Relaxed surfaces of RbScO2 (P63/mmc)

Miller indices refer to the conventional cell with roughly a = 3.2 Å, c = 12.8 Å. A slab's termination, or an adsorbate's site, needn't be the most stable one. Unless it was free, the lattice is the bulk crystal's, which may come from another functional.

A (10-10) slab (32 O, 16 Rb and 16 Sc atoms), relaxed in r2SCAN with the first 32 atoms held:
64
Lattice="6.4993 0 0 0 12.785 0 0 0 28.0952" pbc="T T F"
Rb 1.625 3.196 11.702
Rb 4.874 3.196 11.702
O 1.625 7.467 11.702
O 4.874 7.467 11.702
O 1.625 11.71 11.702
O 4.874 11.71 11.702
Sc 0 0 12.64
Sc 3.25 0 12.64
Sc 0 6.392 12.64
Sc 3.25 6.392 12.64
O 1.625 1.075 13.579
O 4.874 1.075 13.579
O 1.625 5.318 13.579
O 4.874 5.318 13.579
Rb 1.625 9.589 13.579
Rb 4.874 9.589 13.579
Rb 0 3.196 14.517
Rb 3.25 3.196 14.517
O 0 7.467 14.517
O 3.25 7.467 14.517
O 0 11.71 14.517
O 3.25 11.71 14.517
Sc 1.625 0 15.455
Sc 4.874 0 15.455
Sc 1.625 6.392 15.455
Sc 4.874 6.392 15.455
O 0 1.075 16.393
O 3.25 1.075 16.393
O 0 5.318 16.393
O 3.25 5.318 16.393
Rb 0 9.589 16.393
Rb 3.25 9.589 16.393
Rb 4.875 7.925 7.014
Rb 1.625 11.252 7.014
O 3.289 7.229 8.916
O 6.46 7.228 8.916
O 0.039 11.949 8.916
O 3.21 11.949 8.916
Sc 1.625 6.457 9.941
Sc 4.875 12.721 9.941
Sc 1.625 0 10.015
Sc 4.874 6.392 10.015
Rb 0 9.589 10.414
Rb 3.25 9.589 10.413
O 3.262 1.069 10.833
O 6.487 1.069 10.832
O 0.012 5.324 10.833
O 3.237 5.324 10.832
O 1.637 7.461 17.263
O 4.862 7.461 17.262
O 1.613 11.716 17.262
O 4.887 11.716 17.263
Rb 1.625 3.196 17.682
Rb 4.875 3.196 17.682
Sc 3.25 0 18.081
Sc 0 6.393 18.081
Sc 0 0.064 18.154
Sc 3.25 6.328 18.154
O 1.664 0.836 19.179
O 4.835 0.836 19.179
O 1.585 5.556 19.179
O 4.914 5.557 19.179
Rb 3.25 1.533 21.081
Rb 0 4.86 21.081

A (10-12) slab (16 O, 8 Rb and 8 Sc atoms), relaxed in r2SCAN:
32
Lattice="3.2496 0 0 0 13.9691 0 0 0 26.2102" pbc="T T F"
Rb 0 7.208 8.179
O 0 9.901 8.153
O 1.625 4.874 8.934
Rb 0 0.106 9.343
Sc 1.625 10.275 9.266
Sc 0 3.706 9.452
O 1.625 2.224 9.697
O 0 11.184 10.549
O 1.625 8.741 10.559
Rb 1.625 6.223 11.366
O 0 3.818 11.451
Sc 1.625 2.423 11.845
Sc 0 9.44 11.833
O 0 1.106 12.219
Rb 1.625 12.711 12.156
O 0 7.707 13.123
O 1.625 10.026 13.087
O 1.625 2.657 13.991
Rb 0 5.021 14.055
Sc 0 1.34 14.365
Sc 1.625 8.293 14.378
Rb 0 11.51 14.844
O 1.625 13.914 14.759
O 1.625 6.549 15.662
O 0 8.991 15.651
O 0 1.54 16.513
Sc 1.625 0.058 16.758
Rb 1.625 3.657 16.867
Sc 0 7.457 16.944
O 0 12.858 17.277
Rb 1.625 10.525 18.031
O 1.625 7.831 18.058

A (20-21) slab (64 O, 32 Rb and 32 Sc atoms), relaxed in r2SCAN with the first 56 atoms held:
128
Lattice="6.4993 0 0 1.6248 25.7243 0 0 0 28.9555" pbc="T T F"
Rb 3.25 21.829 12.146
Rb 6.499 21.829 12.146
Sc 3.25 5.738 12.263
Sc 6.499 5.738 12.263
Rb 1.625 15.372 12.379
Rb 4.874 15.372 12.379
O 1.625 0.35 12.613
O 4.874 0.35 12.613
O 1.625 19.617 12.846
O 4.874 19.617 12.846
Sc 3.25 12.092 12.962
Sc 6.499 12.092 12.962
O 1.625 4.568 13.078
O 4.874 4.568 13.078
O 1.625 23.835 13.311
O 4.874 23.835 13.311
Rb 1.625 8.813 13.545
Rb 4.874 8.813 13.545
Sc 3.25 18.447 13.661
Sc 6.499 18.447 13.661
Rb 3.25 2.356 13.778
Rb 6.499 2.356 13.778
O 1.625 13.058 14.012
O 4.874 13.058 14.012
O 3.25 6.601 14.245
O 6.499 6.601 14.245
Sc 3.25 24.801 14.361
Sc 6.499 24.801 14.361
O 1.625 17.276 14.476
O 4.874 17.276 14.476
O 3.25 10.819 14.709
O 6.499 10.819 14.709
Rb 1.625 21.521 14.943
Rb 4.874 21.521 14.943
Sc 1.625 5.43 15.06
Sc 4.874 5.43 15.06
Rb 3.25 15.064 15.177
Rb 6.499 15.064 15.177
O 3.25 0.042 15.411
O 6.499 0.042 15.411
O 3.25 19.309 15.644
O 6.499 19.309 15.644
Sc 1.625 11.785 15.759
Sc 4.874 11.785 15.759
O 3.25 4.26 15.875
O 6.499 4.26 15.875
O 3.25 23.527 16.108
O 6.499 23.527 16.108
Rb 3.25 8.505 16.342
Rb 6.499 8.505 16.342
Sc 1.625 18.139 16.459
Sc 4.874 18.139 16.459
Rb 1.625 2.048 16.575
Rb 4.874 2.048 16.575
O 3.25 12.75 16.809
O 6.499 12.75 16.809
Rb 4.874 8.15 6.928
Rb 1.625 11.58 7.095
O 3.292 6.963 8.649
O 6.457 6.963 8.649
Rb 4.874 21.222 8.575
O 3.209 11.695 9.142
O 6.539 11.694 9.142
Rb 1.624 22.561 9.148
Sc 1.625 6.134 9.544
Sc 4.874 6.056 9.62
O 3.263 19.918 10.113
O 6.486 19.918 10.113
O 3.245 4.801 10.304
O 6.504 4.801 10.304
Sc 4.874 12.332 10.256
Rb 3.244 9.203 10.384
Rb 6.505 9.203 10.385
Sc 1.625 12.371 10.352
O 3.222 24.202 10.605
O 6.527 24.205 10.604
Rb 4.873 2.729 10.742
Rb 1.625 2.754 10.724
Sc 4.874 18.828 11.026
Sc 1.625 18.887 10.981
O 3.258 13.347 11.282
O 6.491 13.347 11.281
O 1.625 6.922 11.383
O 4.874 6.911 11.42
O 3.246 17.654 11.673
O 6.503 17.654 11.674
Sc 4.874 24.907 11.652
Sc 1.625 24.972 11.706
O 4.874 11.086 11.846
O 1.625 11.088 11.89
O 4.876 6.28 16.95
O 1.623 6.28 16.95
O 6.499 16.912 17.248
Sc 1.625 24.511 17.176
Sc 4.874 24.528 17.174
O 3.25 16.898 17.291
O 1.613 10.511 17.402
O 4.886 10.511 17.402
Sc 3.25 5.047 17.723
Sc 6.499 5.058 17.724
O 3.235 25.602 18.076
O 6.514 25.603 18.075
Rb 3.25 21.294 18.245
Rb 6.498 21.314 18.228
Sc 3.25 11.476 18.36
Sc 6.499 11.526 18.445
Rb 1.623 14.683 18.386
Rb 4.876 14.683 18.386
O 1.634 18.962 18.373
O 4.865 18.961 18.373
O 1.629 4.093 18.587
O 4.871 4.093 18.587
O 1.624 23.407 18.902
O 4.875 23.423 18.922
Sc 3.25 17.729 19.139
Sc 6.499 17.791 19.052
O 1.665 12.139 19.546
O 4.834 12.139 19.545
Rb 6.5 2.04 19.741
Sc 3.267 24.631 19.846
Sc 6.482 24.632 19.846
O 1.582 16.882 20.08
O 4.917 16.882 20.081
Rb 3.25 2.4 20.309
O 4.874 25.487 20.704
O 1.625 25.346 20.767
Rb 3.25 12.436 21.584
Rb 6.499 16.295 22.053

A (11-22) slab (28 O, 14 Rb and 14 Sc atoms), relaxed in r2SCAN:
56
Lattice="5.6285 0 0 0 13.1915 0 0 0 26.9232" pbc="T T F"
Rb 0.669 3.423 7.168
O 0.517 0.999 8.339
O 4.434 4.665 8.516
Rb 4.934 8.932 8.542
O 3.797 11.523 8.599
Rb 3.482 2.036 8.874
O 1.078 6.681 8.959
Sc 5.485 12.48 8.969
Sc 2.794 5.651 9.068
O 0.968 11.12 10.014
O 1.839 4.264 10.075
Sc 5.602 5.356 10.231
Sc 2.923 11.77 10.4
O 3.766 6.447 10.584
O 4.601 13.03 10.714
Rb 1.863 8.52 10.827
Rb 0.817 1.951 10.931
O 4.666 3.967 11.64
O 3.783 10.487 11.649
Sc 0.05 11.603 11.945
Sc 2.806 4.938 11.96
O 0.947 6.003 12.112
O 1.891 12.601 12.152
Rb 4.718 8.075 12.586
Rb 3.703 1.515 12.669
O 1.881 3.558 13.208
O 0.942 10.165 13.183
Sc 0 4.594 13.462
Sc 2.814 11.19 13.462
O 3.748 5.631 13.715
O 4.686 12.215 13.74
Rb 0.91 1.114 14.337
Rb 1.925 7.673 14.254
O 4.682 3.185 14.811
O 3.737 9.779 14.772
Sc 2.823 4.25 14.963
Sc 5.578 10.777 14.978
O 0.963 5.221 15.283
O 1.845 11.894 15.274
Rb 4.811 7.238 15.992
Rb 3.765 0.669 16.096
O 1.027 9.351 16.21
O 1.862 2.742 16.339
Sc 2.705 10.61 16.523
Sc 0.027 3.833 16.692
O 3.789 4.925 16.848
O 4.661 11.261 16.909
Sc 2.834 3.538 17.856
O 4.55 2.508 17.964
Rb 2.146 7.153 18.049
Sc 0.143 9.9 17.954
O 1.832 10.858 18.324
Rb 0.694 0.257 18.381
O 1.195 4.523 18.407
O 5.112 8.189 18.584
Rb 4.96 5.766 19.755

A (11-21) slab (56 O, 28 Rb and 28 Sc atoms), relaxed in r2SCAN:
112
Lattice="5.6285 0 0 0 25.7756 0 0 0 27.183" pbc="T T F"
Rb 0.707 3.585 7.176
Rb 5.234 9.332 7.939
Rb 2.391 22.379 7.947
O 1.688 18.076 8.212
O 4.447 4.987 8.318
O 1.1 7.057 8.532
Rb 0.721 15.534 8.542
O 3.947 20.167 8.49
O 0.516 1.291 8.586
Sc 0.006 19.052 8.595
Sc 2.818 6.039 8.759
O 1.138 11.345 9.02
Rb 3.516 2.459 9.056
O 4.52 13.409 9.248
O 3.769 24.484 9.182
Sc 2.832 12.351 9.421
Sc 5.476 25.484 9.462
Sc 2.814 18.86 9.701
O 4.721 17.797 9.79
O 1.853 4.767 9.907
Sc 5.622 5.875 9.961
O 0.993 19.982 10.052
O 3.794 6.979 10.181
Rb 1.951 9.061 10.25
Rb 4.833 22.06 10.194
O 3.793 11.112 10.617
Sc 0.008 12.244 10.598
O 1.015 24.261 10.614
O 1.867 13.327 10.839
Rb 3.698 15.505 10.8
Sc 2.932 25.001 11.029
O 4.624 0.474 11.119
Rb 0.845 2.584 11.091
O 1.906 17.627 11.354
O 4.675 4.651 11.514
Sc 0.036 18.631 11.55
Sc 2.825 5.66 11.722
O 0.958 6.726 11.735
O 3.829 19.722 11.673
Rb 4.754 8.885 11.899
Rb 1.957 21.764 11.867
O 0.969 11.005 12.214
O 3.838 23.832 12.332
Sc 2.825 12.05 12.398
O 4.682 13.101 12.431
Sc 0.086 24.98 12.55
O 1.912 0.218 12.606
Rb 0.914 15.245 12.558
Rb 3.723 2.357 12.892
O 4.744 17.377 12.958
Sc 2.865 18.443 12.979
O 1.887 4.439 13.132
Sc 0.009 5.508 13.265
O 0.995 19.491 13.273
O 3.749 6.579 13.366
Rb 1.904 8.693 13.592
Rb 4.769 21.581 13.592
O 3.749 10.807 13.817
Sc 0.009 11.878 13.918
O 0.995 23.67 13.91
O 1.887 12.947 14.051
O 4.744 0.009 14.225
Sc 2.865 24.719 14.204
Rb 3.723 15.029 14.291
Rb 0.914 2.14 14.625
O 1.912 17.167 14.577
Sc 0.086 18.182 14.633
O 4.682 4.284 14.752
Sc 2.825 5.336 14.785
O 3.838 19.329 14.851
O 0.969 6.38 14.969
Rb 4.754 8.5 15.284
Rb 1.957 21.397 15.316
O 0.958 10.66 15.448
Sc 2.825 11.726 15.461
O 3.829 23.439 15.51
Sc 0.036 24.53 15.633
O 4.675 12.735 15.669
O 1.906 25.534 15.829
Rb 0.845 14.801 16.092
O 4.624 16.911 16.064
Sc 2.932 18.16 16.154
O 1.867 4.059 16.344
Rb 3.698 1.88 16.383
Sc 0.008 5.142 16.585
O 3.793 6.274 16.566
O 1.015 18.9 16.569
Rb 1.951 8.325 16.933
O 3.794 10.407 17.002
Rb 4.833 21.101 16.989
O 0.993 23.18 17.131
Sc 5.622 11.511 17.222
O 1.853 12.618 17.276
O 4.721 25.364 17.393
Sc 2.814 24.301 17.482
Sc 5.476 17.677 17.721
Sc 2.832 5.034 17.762
O 4.52 3.977 17.935
O 3.769 18.677 18.001
Rb 3.516 14.927 18.127
O 1.138 6.041 18.163
Sc 2.818 11.347 18.424
Rb 0.721 1.852 18.641
O 0.516 16.095 18.597
Sc 0.006 24.11 18.588
O 1.1 10.328 18.651
O 3.947 22.995 18.693
O 4.447 12.398 18.865
O 1.688 25.085 18.971
Rb 5.234 8.054 19.244
Rb 2.391 20.782 19.236
Rb 0.707 13.8 20.007
